Relaxed structures: P6/mmm NdGa2(0001) on Fm-3m Cu(111)

1 cell of NdGa2(0001) on 3 of Cu(111), with [2-1-10] along [1-21]; the film is strained by +3.3% and +3.3% in the plane and −3.8% along its normal. The learned potential PET-MAD placed the film on the substrate, for up to three pairs of terminations. DFT then relaxed up to 6 Å on each side of the interface, with the rest of the substrate held and the rest of the film rigid, and the same atoms of each slab alone.

The interface (18 Cu, 6 Ga and 3 Nd atoms), relaxed in r2SCAN+rVV10:
27
Lattice="0 4.3716 0 -3.7859 -2.1858 0 0 0 35.84" pbc="T T F"
Cu -3.785 0.724 6.553
Cu -1.261 0.724 6.553
Cu -2.523 2.909 6.553
Cu -2.524 1.452 8.581
Cu 0 1.452 8.581
Cu -1.262 3.638 8.581
Cu -2.519 0.002 10.613
Cu -3.781 2.188 10.613
Cu -1.257 2.188 10.613
Cu -3.781 0.73 12.653
Cu -1.256 0.729 12.665
Cu -2.518 2.915 12.665
Cu -2.534 1.457 14.708
Cu -0.002 1.471 14.708
Cu -1.257 3.643 14.708
Cu -2.557 0.022 16.759
Cu -0.025 0.003 16.755
Cu -1.274 2.211 16.755
Ga -2.538 -1.447 18.848
Ga -1.276 0.739 18.848
Nd -0.012 2.924 20.72
Ga -2.537 -1.448 22.87
Ga -1.275 0.738 22.87
Nd -0.007 2.923 24.986
Ga -2.538 -1.453 27.26
Ga -1.275 0.733 27.26
Nd -0.015 2.924 29.111

The strained slab of P6/mmm NdGa2(0001) alone (6 Ga and 3 Nd atoms), relaxed in r2SCAN+rVV10:
9
Lattice="0 4.3716 0 -3.7859 -2.1858 0 0 0 24" pbc="T T F"
Ga -2.53 -1.449 7.047
Ga -1.274 0.727 7.047
Nd -0.009 2.918 8.746
Ga -2.533 -1.454 10.858
Ga -1.272 0.732 10.858
Nd -0.004 2.918 12.973
Ga -2.535 -1.459 15.247
Ga -1.272 0.727 15.248
Nd -0.011 2.918 17.098

The interface (18 Cu, 6 Ga and 3 Nd atoms), relaxed in r2SCAN+rVV10:
27
Lattice="0 4.3716 0 -3.7859 -2.1858 0 0 0 38.4" pbc="T T F"
Cu -3.785 0.724 7.686
Cu -1.261 0.724 7.686
Cu -2.523 2.909 7.686
Cu -2.524 1.452 9.714
Cu 0 1.452 9.714
Cu -1.262 3.638 9.714
Cu -2.519 0.002 11.746
Cu -3.781 2.188 11.746
Cu -1.257 2.188 11.746
Cu -2.525 -1.448 13.797
Cu -3.784 0.735 13.793
Cu -1.264 0.736 13.797
Cu -2.525 1.495 15.843
Cu -0.025 1.454 15.843
Cu -1.236 3.638 15.832
Cu -2.502 -0.002 17.738
Cu -3.774 2.186 18.025
Cu -1.247 2.191 18.026
Nd -2.618 0.051 20.433
Ga -0.086 0.047 22.509
Ga -1.349 2.232 22.469
Nd -2.609 0.045 24.636
Ga -0.084 0.044 26.648
Ga -1.346 2.23 26.648
Nd -2.603 0.045 28.824
Ga -0.084 0.037 30.599
Ga -1.345 2.223 30.598

The strained slab of P6/mmm NdGa2(0001) alone (6 Ga and 3 Nd atoms), relaxed in r2SCAN+rVV10:
9
Lattice="0 4.3716 0 -3.7859 -2.1858 0 0 0 24" pbc="T T F"
Nd -2.577 0.035 7.201
Ga -0.055 0.033 9
Ga -1.314 2.223 9.008
Nd -2.578 0.035 11.161
Ga -0.054 0.035 13.136
Ga -1.316 2.221 13.136
Nd -2.573 0.035 15.313
Ga -0.054 0.028 17.088
Ga -1.315 2.213 17.087
